Relaxed structures: Pm-3m Mg3NF3(100) on P63/mmc BN(0001)

3 cells of Mg3NF3(100) on 10 of BN(0001), with [010] along [1-100]; the film is strained by +3.7% and −0.3% in the plane and −0.6% along its normal. The learned potential PET-MAD placed the film on the substrate, for up to three pairs of terminations. DFT then relaxed up to 6 Å on each side of the interface, with the rest of the substrate held and the rest of the film rigid, and the same atoms of each slab alone.

The interface (60 B, 45 F, 45 Mg and 75 N atoms), relaxed in r2SCAN+rVV10:
225
Lattice="0 4.3341 0 -12.5114 0 0 0 0 51.84" pbc="T T F"
N -11.244 0.723 6.752
N -8.742 0.723 6.752
N -6.239 0.723 6.752
N -3.737 0.723 6.752
N -1.235 0.723 6.752
B -12.495 1.445 6.752
B -9.992 1.445 6.752
B -7.49 1.445 6.752
B -4.988 1.445 6.752
B -2.486 1.445 6.752
N -12.495 2.89 6.752
N -9.993 2.89 6.752
N -7.49 2.89 6.752
N -4.988 2.89 6.752
N -2.486 2.89 6.752
B -11.244 3.612 6.752
B -8.741 3.612 6.752
B -6.239 3.612 6.752
B -3.737 3.612 6.752
B -1.234 3.612 6.752
B -11.27 0.713 10.075
B -8.768 0.713 10.075
B -6.265 0.713 10.075
B -3.763 0.713 10.075
B -1.261 0.713 10.075
N -10.019 1.436 10.075
N -7.517 1.436 10.075
N -5.014 1.436 10.075
N -2.512 1.436 10.075
N -0.01 1.436 10.075
B -10.019 2.88 10.075
B -7.516 2.88 10.075
B -5.014 2.88 10.075
B -2.512 2.88 10.075
B -0.01 2.88 10.075
N -11.27 3.603 10.075
N -8.768 3.603 10.075
N -6.266 3.603 10.075
N -3.763 3.603 10.075
N -1.261 3.603 10.075
N -11.26 0.722 13.444
N -8.758 0.722 13.444
N -6.256 0.722 13.444
N -3.753 0.722 13.444
N -1.251 0.722 13.444
B -10.009 1.445 13.444
B -7.507 1.445 13.444
B -5.005 1.445 13.444
B -2.502 1.445 13.444
B 0 1.445 13.444
N -10.009 2.889 13.444
N -7.507 2.889 13.444
N -5.005 2.889 13.444
N -2.502 2.889 13.444
N 0 2.889 13.444
B -11.26 3.612 13.444
B -8.758 3.612 13.444
B -6.256 3.612 13.444
B -3.753 3.612 13.444
B -1.251 3.612 13.444
B -11.26 0.722 16.679
B -8.758 0.722 16.679
B -6.256 0.722 16.679
B -3.753 0.722 16.679
B -1.251 0.722 16.679
N -10.009 1.445 16.679
N -7.507 1.445 16.679
N -5.005 1.445 16.679
N -2.502 1.445 16.679
N 0 1.445 16.679
B -10.009 2.889 16.679
B -7.507 2.889 16.679
B -5.005 2.889 16.679
B -2.502 2.889 16.679
B 0 2.889 16.679
N -11.26 3.612 16.679
N -8.758 3.612 16.679
N -6.256 3.612 16.679
N -3.753 3.612 16.679
N -1.251 3.612 16.679
N -11.262 0.722 19.995
N -8.759 0.727 19.994
N -6.257 0.727 19.991
N -3.755 0.724 19.996
N -1.253 0.724 19.99
B -10.012 1.446 19.997
B -7.508 1.45 19.994
B -5.006 1.448 19.995
B -2.504 1.446 19.994
B -0.002 1.446 19.994
N -10.01 2.89 19.998
N -7.509 2.895 19.993
N -5.007 2.893 19.995
N -2.504 2.891 19.994
N -0.002 2.89 19.993
B -11.262 3.612 19.994
B -8.761 3.616 19.994
B -6.257 3.616 19.994
B -3.755 3.613 19.992
B -1.253 3.614 19.994
N -12.499 1.433 23.241
N -7.492 1.432 23.221
B -7.489 2.873 23.229
N -6.24 3.597 23.242
N -1.241 3.6 23.209
B -8.744 0.716 23.319
B -6.242 0.709 23.269
B -1.239 0.71 23.254
N -4.991 1.428 23.325
N -2.49 1.431 23.296
B -12.507 2.874 23.256
B -2.48 2.871 23.322
N -8.738 3.599 23.342
B -11.25 0.717 23.355
B -3.738 0.714 23.398
N -9.996 1.433 23.351
B -9.994 2.874 23.391
B -4.998 2.868 23.358
N -11.257 3.597 23.413
N -3.737 3.591 23.491
F -11.906 1.106 26.145
F -3.608 1.118 26.13
F -9.841 3.268 26.13
F -5.694 3.275 26.114
F -1.496 3.277 26.105
F -7.773 1.098 26.155
Mg -11.909 3.298 26.208
Mg -7.776 3.292 26.226
Mg -3.601 3.305 26.182
Mg -11.932 1.116 28.225
Mg -7.763 1.113 28.234
F -5.679 1.114 28.235
Mg -3.592 1.119 28.212
F -1.505 1.115 28.226
N -11.932 3.282 28.239
Mg -9.848 3.277 28.242
N -7.762 3.279 28.25
Mg -5.676 3.279 28.222
N -3.592 3.286 28.224
Mg -1.507 3.28 28.209
F -9.847 1.112 28.257
F -11.937 1.116 30.312
F -7.76 1.114 30.317
F -3.589 1.118 30.306
Mg -11.939 3.283 30.32
F -9.849 3.281 30.316
Mg -7.758 3.282 30.324
F -5.673 3.282 30.31
Mg -3.589 3.285 30.313
F -1.509 3.283 30.306
Mg -11.933 1.117 32.399
F -9.848 1.117 32.399
Mg -7.762 1.117 32.399
F -5.677 1.117 32.399
Mg -3.592 1.117 32.399
F -1.506 1.117 32.399
N -11.933 3.284 32.399
Mg -9.848 3.284 32.399
N -7.762 3.284 32.399
Mg -5.677 3.284 32.399
N -3.592 3.284 32.399
Mg -1.506 3.284 32.399
F -11.933 1.117 34.478
F -7.762 1.117 34.478
F -3.592 1.117 34.478
Mg -11.933 3.284 34.478
F -9.848 3.284 34.478
Mg -7.762 3.284 34.478
F -5.677 3.284 34.478
Mg -3.592 3.284 34.478
F -1.506 3.284 34.478
Mg -11.933 1.117 36.556
F -9.848 1.117 36.556
Mg -7.762 1.117 36.556
F -5.677 1.117 36.556
Mg -3.592 1.117 36.556
F -1.506 1.117 36.556
N -11.933 3.284 36.556
Mg -9.848 3.284 36.556
N -7.762 3.284 36.556
Mg -5.677 3.284 36.556
N -3.592 3.284 36.556
Mg -1.506 3.284 36.556
F -11.933 1.117 38.635
F -7.762 1.117 38.635
F -3.592 1.117 38.635
Mg -11.933 3.284 38.635
F -9.848 3.284 38.635
Mg -7.762 3.284 38.635
F -5.677 3.284 38.635
Mg -3.592 3.284 38.635
F -1.506 3.284 38.635
Mg -11.933 1.116 40.719
F -9.848 1.118 40.713
Mg -7.763 1.116 40.719
F -5.678 1.118 40.713
Mg -3.592 1.116 40.719
F -1.507 1.118 40.713
N -11.933 3.283 40.713
Mg -9.848 3.283 40.724
N -7.763 3.283 40.713
Mg -5.678 3.283 40.724
N -3.592 3.283 40.713
Mg -1.507 3.283 40.724
F -11.938 1.115 42.798
F -7.768 1.115 42.798
F -3.597 1.115 42.798
Mg -11.936 3.28 42.806
F -9.85 3.282 42.8
Mg -7.766 3.28 42.806
F -5.679 3.282 42.8
Mg -3.595 3.28 42.806
F -1.509 3.282 42.8
Mg -11.938 1.113 44.884
Mg -7.767 1.113 44.884
Mg -3.597 1.113 44.884
N -11.938 3.281 44.887
Mg -9.852 3.281 44.943
N -7.767 3.281 44.887
Mg -5.682 3.281 44.943
N -3.597 3.281 44.887
Mg -1.511 3.281 44.943
F -9.852 1.115 45.097
F -5.682 1.115 45.097
F -1.512 1.115 45.097

The strained slab of Pm-3m Mg3NF3(100) alone (45 F, 45 Mg and 15 N atoms), relaxed in r2SCAN+rVV10:
105
Lattice="0 4.3341 0 -12.5114 0 0 0 0 32" pbc="T T F"
F -11.931 1.112 6.539
F -7.76 1.112 6.539
F -3.59 1.112 6.539
F -9.845 3.278 6.492
F -5.675 3.278 6.492
F -1.505 3.278 6.492
Mg -11.931 3.278 6.611
Mg -7.76 3.278 6.611
Mg -3.59 3.278 6.611
Mg -11.931 1.112 8.616
F -9.845 1.112 8.642
Mg -7.76 1.112 8.616
F -5.675 1.112 8.642
Mg -3.59 1.112 8.616
F -1.504 1.112 8.642
N -11.93 3.279 8.636
Mg -9.845 3.279 8.616
N -7.76 3.279 8.636
Mg -5.675 3.279 8.616
N -3.589 3.279 8.636
Mg -1.504 3.279 8.616
F -11.93 1.112 10.707
F -7.76 1.112 10.707
F -3.589 1.112 10.707
Mg -11.93 3.279 10.713
F -9.844 3.279 10.706
Mg -7.759 3.279 10.713
F -5.674 3.279 10.706
Mg -3.589 3.279 10.713
F -1.503 3.279 10.706
Mg -11.929 1.113 12.793
F -9.843 1.113 12.793
Mg -7.758 1.113 12.793
F -5.673 1.113 12.793
Mg -3.588 1.113 12.793
F -1.502 1.113 12.793
N -11.929 3.28 12.793
Mg -9.843 3.28 12.793
N -7.758 3.28 12.793
Mg -5.673 3.28 12.793
N -3.588 3.28 12.793
Mg -1.502 3.28 12.793
F -11.929 1.113 14.872
F -7.758 1.113 14.872
F -3.588 1.113 14.872
Mg -11.929 3.28 14.872
F -9.843 3.28 14.872
Mg -7.758 3.28 14.872
F -5.673 3.28 14.872
Mg -3.588 3.28 14.872
F -1.502 3.28 14.872
Mg -11.929 1.113 16.95
F -9.843 1.113 16.95
Mg -7.758 1.113 16.95
F -5.673 1.113 16.95
Mg -3.588 1.113 16.95
F -1.502 1.113 16.95
N -11.929 3.28 16.95
Mg -9.843 3.28 16.95
N -7.758 3.28 16.95
Mg -5.673 3.28 16.95
N -3.588 3.28 16.95
Mg -1.502 3.28 16.95
F -11.929 1.113 19.029
F -7.758 1.113 19.029
F -3.588 1.113 19.029
Mg -11.929 3.28 19.029
F -9.843 3.28 19.029
Mg -7.758 3.28 19.029
F -5.673 3.28 19.029
Mg -3.588 3.28 19.029
F -1.502 3.28 19.029
Mg -11.929 1.111 21.113
F -9.844 1.113 21.107
Mg -7.758 1.111 21.113
F -5.673 1.113 21.107
Mg -3.588 1.111 21.113
F -1.503 1.113 21.107
N -11.929 3.278 21.106
Mg -9.844 3.279 21.117
N -7.758 3.278 21.106
Mg -5.674 3.279 21.117
N -3.588 3.278 21.106
Mg -1.503 3.279 21.117
F -11.934 1.111 23.192
F -7.764 1.111 23.192
F -3.593 1.111 23.192
Mg -11.932 3.275 23.2
F -9.846 3.278 23.194
Mg -7.761 3.275 23.2
F -5.675 3.278 23.194
Mg -3.591 3.275 23.2
F -1.505 3.278 23.194
Mg -11.934 1.109 25.277
Mg -7.763 1.109 25.277
Mg -3.593 1.109 25.277
N -11.934 3.277 25.281
Mg -9.848 3.277 25.337
N -7.763 3.277 25.281
Mg -5.678 3.277 25.337
N -3.593 3.277 25.281
Mg -1.507 3.277 25.337
F -9.848 1.111 25.491
F -5.678 1.111 25.491
F -1.507 1.111 25.491

The interface (60 B, 45 F, 45 Mg and 75 N atoms), relaxed in r2SCAN+rVV10:
225
Lattice="0 4.3341 0 -12.5114 0 0 0 0 51.84" pbc="T T F"
N -11.244 0.723 6.786
N -8.742 0.723 6.786
N -6.239 0.723 6.786
N -3.737 0.723 6.786
N -1.235 0.723 6.786
B -12.495 1.445 6.786
B -9.992 1.445 6.786
B -7.49 1.445 6.786
B -4.988 1.445 6.786
B -2.486 1.445 6.786
N -12.495 2.89 6.786
N -9.993 2.89 6.786
N -7.49 2.89 6.786
N -4.988 2.89 6.786
N -2.486 2.89 6.786
B -11.244 3.612 6.786
B -8.741 3.612 6.786
B -6.239 3.612 6.786
B -3.737 3.612 6.786
B -1.234 3.612 6.786
B -11.27 0.713 10.109
B -8.768 0.713 10.109
B -6.265 0.713 10.109
B -3.763 0.713 10.109
B -1.261 0.713 10.109
N -10.019 1.436 10.109
N -7.517 1.436 10.109
N -5.014 1.436 10.109
N -2.512 1.436 10.109
N -0.01 1.436 10.109
B -10.019 2.88 10.109
B -7.516 2.88 10.109
B -5.014 2.88 10.109
B -2.512 2.88 10.109
B -0.01 2.88 10.109
N -11.27 3.603 10.109
N -8.768 3.603 10.109
N -6.266 3.603 10.109
N -3.763 3.603 10.109
N -1.261 3.603 10.109
N -11.26 0.722 13.478
N -8.758 0.722 13.478
N -6.256 0.722 13.478
N -3.753 0.722 13.478
N -1.251 0.722 13.478
B -10.009 1.445 13.478
B -7.507 1.445 13.478
B -5.005 1.445 13.478
B -2.502 1.445 13.478
B 0 1.445 13.478
N -10.009 2.889 13.478
N -7.507 2.889 13.478
N -5.005 2.889 13.478
N -2.502 2.889 13.478
N 0 2.889 13.478
B -11.26 3.612 13.478
B -8.758 3.612 13.478
B -6.256 3.612 13.478
B -3.753 3.612 13.478
B -1.251 3.612 13.478
B -11.26 0.722 16.713
B -8.758 0.722 16.713
B -6.256 0.722 16.713
B -3.753 0.722 16.713
B -1.251 0.722 16.713
N -10.009 1.445 16.713
N -7.507 1.445 16.713
N -5.005 1.445 16.713
N -2.502 1.445 16.713
N 0 1.445 16.713
B -10.009 2.889 16.713
B -7.507 2.889 16.713
B -5.005 2.889 16.713
B -2.502 2.889 16.713
B 0 2.889 16.713
N -11.26 3.612 16.713
N -8.758 3.612 16.713
N -6.256 3.612 16.713
N -3.753 3.612 16.713
N -1.251 3.612 16.713
N -3.756 0.683 19.937
B -5.008 1.405 19.945
B -2.505 1.407 19.946
N -5.005 2.85 19.944
N -2.499 2.852 19.945
B -3.752 3.572 19.934
N -11.263 0.683 20.046
N -8.762 0.684 20.045
N -6.26 0.685 19.97
N -1.254 0.687 19.972
B -7.512 1.407 20.008
B -0.001 1.407 20.01
N -12.509 2.851 20.006
N -7.507 2.851 20.003
B -11.258 3.573 20.041
B -8.757 3.574 20.039
B -6.256 3.574 19.974
B -1.247 3.575 19.976
B -10.012 1.407 20.056
N -10.007 2.851 20.058
N -6.302 3.556 23.134
N -1.226 3.561 23.133
B -6.304 0.664 23.201
B -3.767 0.675 23.164
B -1.229 0.669 23.199
N -5.035 1.387 23.171
N -2.5 1.39 23.17
B -5.04 2.839 23.16
B -2.487 2.841 23.16
N -3.764 3.557 23.195
N -12.497 1.394 23.411
N -7.548 1.387 23.416
B -12.494 2.846 23.425
B -7.545 2.84 23.43
B -11.276 0.664 23.756
B -8.771 0.661 23.761
N -11.322 3.56 23.876
N -8.716 3.558 23.882
N -10.024 1.358 24.092
B -10.022 2.885 24.468
N -10.02 3.095 26.101
F -3.767 0.988 26.154
Mg -12.174 3.177 26.197
Mg -7.87 3.177 26.199
Mg -3.767 3.164 26.211
F -12.097 0.972 26.312
Mg -10.022 0.951 26.259
F -7.948 0.972 26.317
Mg -5.828 0.994 26.333
Mg -1.706 0.995 26.332
N -5.829 3.155 26.319
N -1.703 3.155 26.318
F -10.02 0.94 28.289
F -12.056 3.138 28.314
Mg -10.023 3.104 28.314
F -7.99 3.139 28.315
F -5.844 0.977 28.394
F -1.691 0.978 28.393
Mg -5.837 3.146 28.372
F -3.767 3.147 28.393
Mg -1.698 3.146 28.372
F -12.098 0.964 30.427
Mg -10.024 0.958 30.434
F -7.95 0.964 30.426
Mg -12.105 3.132 30.428
N -10.024 3.124 30.42
Mg -7.943 3.132 30.428
N -5.864 3.136 30.449
Mg -3.768 3.136 30.445
N -1.673 3.136 30.448
Mg -5.854 0.969 30.453
F -3.768 0.969 30.466
Mg -1.682 0.969 30.452
F -10.025 0.965 32.525
F -5.854 0.965 32.525
F -1.684 0.965 32.525
F -12.11 3.132 32.525
Mg -10.025 3.132 32.525
F -7.939 3.132 32.525
Mg -5.854 3.132 32.525
F -3.769 3.132 32.525
Mg -1.684 3.132 32.525
F -12.11 0.965 34.604
Mg -10.025 0.965 34.604
F -7.939 0.965 34.604
Mg -5.854 0.965 34.604
F -3.769 0.965 34.604
Mg -1.684 0.965 34.604
Mg -12.11 3.132 34.604
N -10.025 3.132 34.604
Mg -7.939 3.132 34.604
N -5.854 3.132 34.604
Mg -3.769 3.132 34.604
N -1.684 3.132 34.604
F -10.025 0.965 36.682
F -5.854 0.965 36.682
F -1.684 0.965 36.682
F -12.11 3.132 36.682
Mg -10.025 3.132 36.682
F -7.939 3.132 36.682
Mg -5.854 3.132 36.682
F -3.769 3.132 36.682
Mg -1.684 3.132 36.682
F -12.11 0.965 38.761
Mg -10.025 0.965 38.761
F -7.939 0.965 38.761
Mg -5.854 0.965 38.761
F -3.769 0.965 38.761
Mg -1.684 0.965 38.761
Mg -12.11 3.132 38.761
N -10.025 3.132 38.761
Mg -7.939 3.132 38.761
N -5.854 3.132 38.761
Mg -3.769 3.132 38.761
N -1.684 3.132 38.761
F -10.03 0.965 40.839
F -5.86 0.965 40.839
F -1.689 0.965 40.839
F -12.112 3.131 40.842
Mg -10.027 3.13 40.841
F -7.942 3.131 40.842
Mg -5.856 3.13 40.841
F -3.771 3.131 40.842
Mg -1.686 3.13 40.841
F -12.113 0.964 42.901
Mg -10.029 0.962 42.94
F -7.943 0.964 42.901
Mg -5.859 0.962 42.94
F -3.772 0.964 42.901
Mg -1.688 0.962 42.94
Mg -12.113 3.128 42.944
N -10.028 3.13 42.916
Mg -7.943 3.128 42.944
N -5.857 3.13 42.916
Mg -3.772 3.128 42.944
N -1.687 3.13 42.916
F -10.029 0.966 44.999
F -5.858 0.966 44.999
F -1.688 0.966 44.999
F -12.115 3.13 45.045
Mg -10.028 3.124 44.953
F -7.944 3.13 45.045
Mg -5.858 3.124 44.953
F -3.774 3.13 45.045
Mg -1.687 3.124 44.953

The strained slab of Pm-3m Mg3NF3(100) alone (45 F, 45 Mg and 15 N atoms), relaxed in r2SCAN+rVV10:
105
Lattice="0 4.3341 0 -12.5114 0 0 0 0 32" pbc="T T F"
F -12.115 0.965 6.528
F -7.945 0.965 6.528
F -3.774 0.965 6.527
Mg -10.03 0.965 6.731
Mg -5.859 0.965 6.731
Mg -1.689 0.965 6.731
Mg -12.115 3.132 6.677
N -10.03 3.132 6.721
Mg -7.944 3.133 6.677
N -5.859 3.132 6.721
Mg -3.774 3.133 6.676
N -1.689 3.132 6.721
F -10.03 0.966 8.801
F -5.858 0.966 8.801
F -1.688 0.966 8.8
F -12.114 3.132 8.797
Mg -10.029 3.132 8.803
F -7.944 3.132 8.797
Mg -5.858 3.132 8.803
F -3.773 3.132 8.797
Mg -1.688 3.132 8.803
F -12.113 0.966 10.884
Mg -10.028 0.966 10.892
F -7.943 0.966 10.885
Mg -5.857 0.966 10.892
F -3.772 0.966 10.884
Mg -1.687 0.966 10.892
Mg -12.113 3.133 10.885
N -10.028 3.133 10.887
Mg -7.943 3.133 10.885
N -5.857 3.133 10.887
Mg -3.772 3.133 10.886
N -1.687 3.133 10.887
F -10.027 0.967 12.972
F -5.856 0.967 12.972
F -1.686 0.967 12.972
F -12.112 3.134 12.972
Mg -10.027 3.134 12.972
F -7.942 3.134 12.972
Mg -5.856 3.134 12.972
F -3.771 3.134 12.972
Mg -1.686 3.134 12.972
F -12.112 0.967 15.051
Mg -10.027 0.967 15.051
F -7.942 0.967 15.051
Mg -5.856 0.967 15.051
F -3.771 0.967 15.051
Mg -1.686 0.967 15.051
Mg -12.112 3.134 15.051
N -10.027 3.134 15.051
Mg -7.942 3.134 15.051
N -5.856 3.134 15.051
Mg -3.771 3.134 15.051
N -1.686 3.134 15.051
F -10.027 0.967 17.13
F -5.856 0.967 17.13
F -1.686 0.967 17.13
F -12.112 3.134 17.13
Mg -10.027 3.134 17.13
F -7.942 3.134 17.13
Mg -5.856 3.134 17.13
F -3.771 3.134 17.13
Mg -1.686 3.134 17.13
F -12.112 0.967 19.208
Mg -10.027 0.967 19.208
F -7.942 0.967 19.208
Mg -5.856 0.967 19.208
F -3.771 0.967 19.208
Mg -1.686 0.967 19.208
Mg -12.112 3.134 19.208
N -10.027 3.134 19.208
Mg -7.942 3.134 19.208
N -5.856 3.134 19.208
Mg -3.771 3.134 19.208
N -1.686 3.134 19.208
F -10.033 0.967 21.286
F -5.862 0.967 21.286
F -1.692 0.967 21.286
F -12.114 3.133 21.289
Mg -10.029 3.132 21.288
F -7.944 3.133 21.289
Mg -5.858 3.132 21.288
F -3.773 3.133 21.289
Mg -1.688 3.132 21.288
F -12.116 0.966 23.348
F -7.945 0.966 23.348
F -3.774 0.966 23.348
Mg -10.031 0.964 23.387
Mg -5.861 0.964 23.387
Mg -1.69 0.964 23.387
Mg -12.115 3.13 23.391
N -10.03 3.132 23.363
Mg -7.945 3.13 23.391
N -5.86 3.132 23.363
Mg -3.774 3.13 23.391
N -1.689 3.132 23.363
F -10.031 0.968 25.446
F -5.861 0.968 25.446
F -1.69 0.968 25.446
Mg -10.031 3.126 25.4
Mg -5.86 3.126 25.4
Mg -1.69 3.126 25.4
F -12.117 3.132 25.492
F -7.947 3.132 25.492
F -3.776 3.132 25.492
